Relaxed structures: Fm-3m NiSi2(110) on Cmcm BaPd(010)

6 cells of NiSi2(110) on 6 of BaPd(010), with [1-1-1] along [001]; the film is strained by +0.1% and −0.9% in the plane and +0.5% along its normal. The learned potential PET-MAD placed the film on the substrate, for up to three pairs of terminations. DFT then relaxed up to 6 Å on each side of the interface, with the rest of the substrate held and the rest of the film rigid, and the same atoms of each slab alone.

The interface (24 Ba, 42 Ni, 24 Pd and 84 Si atoms), relaxed in r2SCAN+rVV10:
174
Lattice="0 9.2219 0 -13.1841 0 0 0 0 38.4" pbc="T T F"
Ba -10.986 1.16 7.426
Ba -6.592 1.16 7.426
Ba -2.197 1.16 7.426
Ba -10.986 5.771 7.426
Ba -6.592 5.771 7.426
Ba -2.197 5.771 7.426
Pd -8.793 3.467 8.406
Pd -4.398 3.467 8.406
Pd -0.003 3.467 8.406
Pd -8.793 8.078 8.406
Pd -4.398 8.078 8.406
Pd -0.003 8.078 8.406
Pd -13.181 1.16 9.906
Pd -8.786 1.16 9.906
Pd -4.391 1.16 9.906
Pd -13.181 5.771 9.906
Pd -8.786 5.771 9.906
Pd -4.391 5.771 9.906
Ba -10.989 3.462 10.745
Ba -6.594 3.462 10.745
Ba -2.2 3.462 10.745
Ba -10.989 8.073 10.745
Ba -6.594 8.073 10.745
Ba -2.2 8.073 10.745
Ba -8.802 5.763 13.249
Ba -0.003 1.107 13.299
Ba -8.801 1.15 13.283
Ba -4.404 1.203 13.293
Ba -0.026 5.736 13.3
Ba -4.383 5.794 13.294
Pd -10.999 3.39 14.105
Pd -6.584 3.484 14.084
Pd -2.228 3.52 14.14
Pd -11.018 8.041 14.098
Pd -2.186 8.013 14.139
Pd -6.598 8.133 14.088
Pd -2.208 1.156 15.421
Pd -10.991 5.698 15.487
Pd -6.612 5.825 15.473
Pd -10.984 1.098 15.58
Pd -6.616 1.201 15.559
Pd -2.212 5.765 15.68
Ba -8.784 3.486 16.61
Ba -8.807 8.015 16.609
Ba -0.026 3.286 16.685
Ba -4.395 8.251 16.679
Ba -4.444 3.743 16.822
Ba -13.176 7.797 16.825
Si -6.623 5.061 19.344
Si -6.698 0.341 19.408
Si -10.959 1.999 19.416
Si -11.036 6.497 19.356
Si -0.061 0.433 19.543
Si -4.417 1.904 19.546
Si -2.258 3.392 19.485
Si -13.163 5.096 19.494
Ni -2.238 5.779 19.471
Si -4.499 6.463 19.492
Si -2.214 8.166 19.482
Ni -6.637 2.7 19.587
Ni -8.829 5.781 19.625
Ni -11.023 8.861 19.583
Ni -0.004 2.743 19.689
Si -8.856 3.447 19.673
Si -8.804 8.117 19.672
Ni -4.471 8.816 19.686
Si -3.314 5.032 21.331
Si -1.163 6.527 21.331
Si -9.957 0.388 21.418
Si -3.346 0.376 21.441
Si -7.702 1.951 21.42
Si -1.13 1.961 21.442
Si -5.549 3.436 21.403
Si -9.927 5.045 21.427
Si -7.733 6.517 21.427
Si -12.111 8.123 21.4
Ni -3.328 2.705 21.517
Si -12.107 3.484 21.46
Ni -12.118 5.809 21.495
Ni -5.543 5.75 21.492
Si -5.554 8.077 21.457
Ni -1.148 8.854 21.516
Ni -9.932 2.698 21.563
Ni -7.728 8.863 21.562
Si -6.625 5.014 23.35
Si -0.036 5.034 23.345
Ni -2.239 5.78 23.347
Si -4.442 6.526 23.344
Si -6.627 0.391 23.379
Si -0.048 0.384 23.358
Si -11.033 1.947 23.38
Si -4.429 1.953 23.359
Ni -6.625 2.704 23.398
Ni -0.044 2.71 23.403
Si -8.824 3.463 23.381
Si -2.243 3.467 23.363
Ni -8.83 5.78 23.396
Si -11.035 6.546 23.351
Si -8.836 8.098 23.38
Si -2.234 8.093 23.363
Ni -4.432 8.85 23.402
Ni -11.035 8.857 23.396
Si -9.93 0.391 25.279
Si -3.338 0.391 25.279
Si -7.731 1.947 25.278
Si -1.139 1.947 25.278
Ni -9.928 2.706 25.278
Ni -3.336 2.706 25.278
Si -12.128 3.465 25.279
Si -5.536 3.465 25.279
Si -9.928 5.021 25.278
Si -3.336 5.021 25.278
Ni -12.126 5.78 25.278
Ni -5.534 5.78 25.278
Si -7.733 6.539 25.279
Si -1.141 6.539 25.279
Si -12.126 8.095 25.278
Si -5.534 8.095 25.278
Ni -7.731 8.854 25.278
Ni -1.139 8.854 25.278
Si -6.622 0.399 27.163
Si -0.031 0.399 27.163
Si -11.041 1.937 27.161
Si -4.449 1.937 27.161
Ni -6.633 2.705 27.167
Ni -0.041 2.705 27.167
Si -8.82 3.473 27.163
Si -2.228 3.473 27.163
Si -6.646 5.011 27.161
Si -0.054 5.011 27.161
Ni -8.831 5.779 27.167
Ni -2.239 5.779 27.167
Si -11.017 6.547 27.163
Si -4.425 6.547 27.163
Si -8.843 8.085 27.161
Si -2.251 8.085 27.161
Ni -11.028 8.853 27.167
Ni -4.436 8.853 27.167
Ni -9.931 2.705 28.964
Ni -3.339 2.705 28.964
Ni -12.128 5.779 28.964
Ni -5.536 5.779 28.964
Ni -7.734 8.853 28.964
Ni -1.141 8.853 28.964
Si -9.926 0.393 29.12
Si -3.334 0.393 29.12
Si -7.739 1.941 29.117
Si -1.147 1.941 29.117
Si -12.124 3.467 29.12
Si -5.532 3.467 29.12
Si -9.937 5.015 29.117
Si -3.345 5.015 29.117
Si -7.729 6.541 29.12
Si -1.137 6.541 29.12
Si -12.134 8.089 29.117
Si -5.542 8.089 29.117
Ni -6.641 2.707 30.91
Ni -0.049 2.707 30.91
Ni -8.838 5.781 30.91
Ni -2.246 5.781 30.91
Ni -11.036 8.855 30.91
Ni -4.443 8.855 30.91
Si -6.707 0.346 31.023
Si -0.115 0.346 31.023
Si -10.965 1.99 31.018
Si -4.373 1.99 31.018
Si -8.904 3.42 31.023
Si -2.312 3.42 31.023
Si -13.163 5.064 31.018
Si -6.57 5.064 31.018
Si -11.102 6.494 31.023
Si -4.51 6.494 31.023
Si -8.768 8.137 31.018
Si -2.176 8.137 31.018

The strained slab of Fm-3m NiSi2(110) alone (42 Ni and 84 Si atoms), relaxed in r2SCAN+rVV10:
126
Lattice="0 9.2219 0 -13.1841 0 0 0 0 25.6" pbc="T T F"
Si -6.701 0.338 7.05
Si -0.109 0.338 7.05
Si -10.966 2.002 7.05
Si -4.373 2.002 7.05
Si -8.898 3.413 7.05
Si -2.306 3.413 7.05
Si -13.163 5.076 7.05
Si -6.571 5.076 7.05
Si -11.096 6.486 7.05
Si -4.504 6.486 7.05
Si -8.768 8.15 7.05
Si -2.176 8.15 7.05
Ni -6.636 2.707 7.122
Ni -0.044 2.707 7.122
Ni -8.833 5.781 7.122
Ni -2.241 5.781 7.122
Ni -11.031 8.855 7.122
Ni -4.439 8.855 7.122
Si -9.935 0.384 8.928
Si -3.343 0.384 8.928
Si -7.731 1.956 8.928
Si -1.139 1.956 8.928
Si -12.133 3.458 8.928
Si -5.541 3.458 8.928
Si -9.928 5.03 8.928
Si -3.336 5.03 8.928
Si -7.738 6.532 8.928
Si -1.146 6.532 8.928
Si -12.126 8.104 8.928
Si -5.534 8.104 8.928
Ni -9.932 2.707 9.085
Ni -3.34 2.707 9.085
Ni -12.129 5.781 9.085
Ni -5.537 5.781 9.085
Ni -7.734 8.855 9.085
Ni -1.142 8.855 9.085
Si -6.636 0.392 10.903
Si -0.044 0.392 10.903
Si -11.03 1.949 10.903
Si -4.438 1.949 10.903
Ni -6.635 2.707 10.896
Ni -0.043 2.707 10.896
Si -8.833 3.466 10.903
Si -2.241 3.466 10.903
Si -6.635 5.023 10.903
Si -0.043 5.023 10.903
Ni -8.832 5.781 10.896
Ni -2.24 5.781 10.896
Si -11.03 6.54 10.903
Si -4.438 6.54 10.903
Si -8.832 8.097 10.903
Si -2.24 8.097 10.903
Ni -11.03 8.855 10.896
Ni -4.438 8.855 10.896
Si -9.932 0.393 12.804
Si -3.34 0.393 12.804
Si -7.733 1.948 12.802
Si -1.141 1.948 12.802
Ni -9.931 2.707 12.802
Ni -3.338 2.707 12.802
Si -12.13 3.466 12.804
Si -5.538 3.466 12.804
Si -9.93 5.022 12.802
Si -3.338 5.022 12.802
Ni -12.128 5.781 12.802
Ni -5.536 5.781 12.802
Si -7.735 6.54 12.804
Si -1.143 6.54 12.804
Si -12.128 8.096 12.802
Si -5.536 8.096 12.802
Ni -7.733 8.855 12.802
Ni -1.141 8.855 12.802
Si -6.625 0.4 14.687
Si -0.033 0.4 14.687
Si -11.043 1.938 14.686
Si -4.45 1.938 14.686
Ni -6.635 2.706 14.691
Ni -0.043 2.706 14.691
Si -8.822 3.474 14.687
Si -2.23 3.474 14.687
Si -6.648 5.012 14.686
Si -0.056 5.012 14.686
Ni -8.833 5.78 14.691
Ni -2.241 5.78 14.691
Si -11.019 6.548 14.687
Si -4.427 6.548 14.687
Si -8.845 8.086 14.686
Si -2.253 8.086 14.686
Ni -11.03 8.854 14.691
Ni -4.438 8.854 14.691
Ni -9.933 2.706 16.488
Ni -3.341 2.706 16.488
Ni -12.13 5.78 16.488
Ni -5.538 5.78 16.488
Ni -7.736 8.854 16.488
Ni -1.143 8.854 16.488
Si -9.928 0.395 16.644
Si -3.336 0.395 16.644
Si -7.741 1.943 16.641
Si -1.149 1.943 16.641
Si -12.126 3.469 16.644
Si -5.534 3.469 16.644
Si -9.939 5.017 16.641
Si -3.347 5.017 16.641
Si -7.731 6.543 16.644
Si -1.139 6.543 16.644
Si -12.136 8.09 16.641
Si -5.544 8.09 16.641
Ni -6.643 2.708 18.435
Ni -0.051 2.708 18.435
Ni -8.84 5.782 18.435
Ni -2.248 5.782 18.435
Ni -11.037 8.856 18.435
Ni -4.445 8.856 18.435
Si -6.709 0.347 18.547
Si -0.117 0.347 18.547
Si -10.967 1.991 18.543
Si -4.375 1.991 18.543
Si -8.906 3.421 18.547
Si -2.314 3.421 18.547
Si -13.165 5.065 18.543
Si -6.572 5.065 18.543
Si -11.104 6.495 18.547
Si -4.512 6.495 18.547
Si -8.77 8.139 18.543
Si -2.178 8.139 18.543
